Relaxed point defects in B2BeSiAs4 (I-4)

Each is one defect in a periodic cell, named by the atoms that it adds and removes. Nearby atoms may have rearranged, and its site needn't be the most stable one. Unless it was free, the lattice is the bulk crystal's, which may come from another functional.

One interstitial H atom (As32B16Be8HSi8, charge +1), loosely relaxed in r2SCAN+rVV10:
65
Lattice="-10.1385 0 0 0 -10.1385 0 -5.0693 -5.0693 9.9943" pbc="T T T"
Be -7.582 -7.604 0
Be -2.509 -7.605 0.003
B -10.1 -5.08 0.016
B -5.046 -5.069 0.004
Be -7.585 -2.53 0.004
Be -2.518 -2.538 0.004
As -9.021 -8.805 1.182
As -3.951 -8.811 1.174
As -6.159 -6.392 1.186
As -1.085 -6.392 1.19
As -9.009 -3.745 1.187
As -3.953 -3.735 1.188
As -6.157 -1.322 1.189
As -1.091 -1.321 1.181
Si -7.59 -10.127 2.483
Si -2.528 -10.139 2.479
B -10.111 -7.599 2.501
B -5.051 -7.607 2.493
Si -7.577 -5.061 2.496
Si -2.525 -5.072 2.487
B -10.14 -2.555 2.487
B -5.053 -2.53 2.506
As -8.905 -11.593 3.771
As -3.837 -11.561 3.803
As -11.36 -8.683 3.785
As -6.254 -8.716 3.8
As -8.904 -6.484 3.803
As -3.848 -6.493 3.795
As -11.347 -3.654 3.801
As -6.266 -3.635 3.81
Be -10.321 -10.258 4.857
B -7.59 -12.672 5.005
Be -5.045 -10.138 4.996
B -2.535 -7.598 4.993
B -7.53 -7.549 4.97
Be -10.119 -5.064 4.993
Be -5.037 -5.055 4.987
B -12.666 -2.548 4.993
H -8.95 -9.881 5.326
As -11.585 -11.373 6.211
As -6.472 -11.342 6.183
As -3.628 -8.926 6.184
As -11.573 -6.26 6.162
As -6.453 -6.24 6.193
As -8.695 -3.859 6.182
As -3.627 -3.86 6.183
As -8.508 -8.792 6.308
Si -10.109 -12.674 7.495
Si -5.056 -12.682 7.492
B -12.674 -10.141 7.506
Si -10.194 -7.593 7.493
Si -5.036 -7.594 7.499
B -12.656 -5.061 7.503
B -7.591 -5.068 7.498
B -7.519 -10.156 7.556
As -11.439 -14.095 8.801
As -6.38 -14.102 8.804
As -13.875 -11.26 8.804
As -8.795 -11.242 8.81
As -11.457 -9.046 8.807
As -6.335 -9.022 8.839
As -13.861 -6.171 8.809
As -8.804 -6.195 8.789
B -15.19 -5.07 9.992
B -10.122 -5.079 9.986

One interstitial H atom (As32B16Be8HSi8, charge -1), loosely relaxed in r2SCAN+rVV10:
65
Lattice="-10.1385 0 0 0 -10.1385 0 -5.0693 -5.0693 9.9943" pbc="T T T"
Be -7.628 -2.553 0.004
B -0.007 -0.017 -0.001
Be -2.522 -2.628 0.067
As -9.035 -8.831 1.178
As -3.978 -8.824 1.179
As -1.093 -6.466 1.158
As -6.204 -6.424 1.181
As -9.065 -3.764 1.189
As -4.105 -3.742 1.165
As -6.203 -1.321 1.181
As -1.109 -1.335 1.198
H -1.589 -3.894 1.348
Si -2.372 -4.859 2.268
Si -7.601 -10.129 2.493
Si -2.544 -10.148 2.485
B -10.141 -7.642 2.491
B -5.049 -7.592 2.504
Si -7.619 -5.081 2.485
B -10.132 -2.531 2.536
B -5.13 -2.541 2.503
As -3.781 -6.431 3.703
As -8.907 -11.554 3.803
As -3.865 -11.586 3.791
As -11.363 -8.732 3.801
As -6.271 -8.709 3.796
As -8.936 -6.51 3.796
As -6.302 -3.661 3.812
As -11.334 -3.632 3.862
Be -5.073 -10.152 4.983
Be -10.139 -10.147 4.992
B -7.605 -7.616 4.988
B -2.554 -7.594 4.956
Be -10.139 -5.084 5.009
Be -5.044 -5.104 4.954
B -7.61 -2.551 5.002
B -12.674 -2.545 5.009
As -6.506 -11.361 6.177
As -11.574 -11.345 6.178
As -8.718 -8.935 6.182
As -3.648 -8.923 6.15
As -11.578 -6.292 6.174
As -6.499 -6.283 6.165
As -8.716 -3.873 6.188
As -3.65 -3.88 6.174
Si -10.149 -12.685 7.485
Si -5.073 -12.695 7.478
B -7.611 -10.157 7.492
B -12.683 -10.139 7.474
Si -10.144 -7.609 7.494
Si -5.083 -7.626 7.471
B -12.68 -5.091 7.494
B -7.604 -5.092 7.495
As -11.46 -14.122 8.795
As -6.394 -14.116 8.791
As -13.873 -11.274 8.773
As -8.838 -11.258 8.805
As -6.384 -9.066 8.788
As -11.492 -9.038 8.783
As -13.904 -6.199 8.795
As -8.796 -6.213 8.811
Be -12.679 -12.702 9.981
Be -7.613 -12.703 9.984
B -15.193 -10.201 9.967
B -10.204 -10.163 9.979
B -10.135 -5.096 9.986

One interstitial H atom (As32B16Be8HSi8, atomic moments summing to 0.5 μB), loosely relaxed in r2SCAN+rVV10:
65
Lattice="-10.1385 0 0 0 -10.1385 0 -5.0693 -5.0693 9.9943" pbc="T T T"
B -5.049 -10.111 0.023
Be -7.591 -7.604 0.007
Be -2.521 -7.599 0.013
B -5.058 -5.07 0.01
Be -7.593 -2.531 0.002
Be -2.525 -2.534 0.002
B -10.125 -0.004 0.006
As -9.023 -8.811 1.195
As -3.953 -8.792 1.214
As -6.164 -6.394 1.196
As -1.091 -6.393 1.19
As -9.027 -3.759 1.16
As -3.955 -3.739 1.193
As -6.158 -1.32 1.182
As -1.098 -1.333 1.183
Si -7.591 -10.15 2.497
Si -2.513 -10.138 2.501
B -10.119 -7.601 2.512
B -5.062 -7.602 2.529
Si -7.594 -5.066 2.493
Si -2.531 -5.078 2.501
B -10.157 -2.6 2.468
B -5.056 -2.53 2.508
As -8.924 -11.639 3.75
As -3.842 -11.557 3.811
As -11.328 -8.707 3.814
As -6.284 -8.714 3.821
As -8.915 -6.483 3.816
As -3.843 -6.494 3.821
As -11.353 -3.662 3.809
As -6.268 -3.643 3.808
H -8.589 -9.95 4.84
Be -10.116 -10.152 4.97
Be -5.054 -10.134 5.004
B -12.651 -7.606 5.011
B -7.581 -7.575 5.011
Be -10.126 -5.069 5.012
Be -5.046 -5.059 5.003
B -12.656 -2.539 4.993
B -7.595 -2.548 4.996
As -11.55 -11.338 6.182
As -6.503 -11.335 6.175
As -8.682 -8.857 6.245
As -3.626 -8.927 6.19
As -11.557 -6.272 6.204
As -6.482 -6.249 6.196
As -8.701 -3.857 6.193
As -3.627 -3.85 6.185
Si -10.125 -12.663 7.499
Si -5.069 -12.669 7.485
B -12.657 -10.136 7.509
B -7.593 -10.136 7.511
Si -5.055 -7.595 7.495
B -12.661 -5.058 7.509
B -7.595 -5.058 7.519
Si -10.147 -7.559 7.567
As -11.444 -14.087 8.811
As -6.379 -14.09 8.813
As -13.875 -11.259 8.794
As -8.806 -11.24 8.814
As -11.459 -9.032 8.82
As -6.376 -9.026 8.804
As -13.873 -6.171 8.808
As -8.8 -6.14 8.842
B -15.193 -10.16 9.977
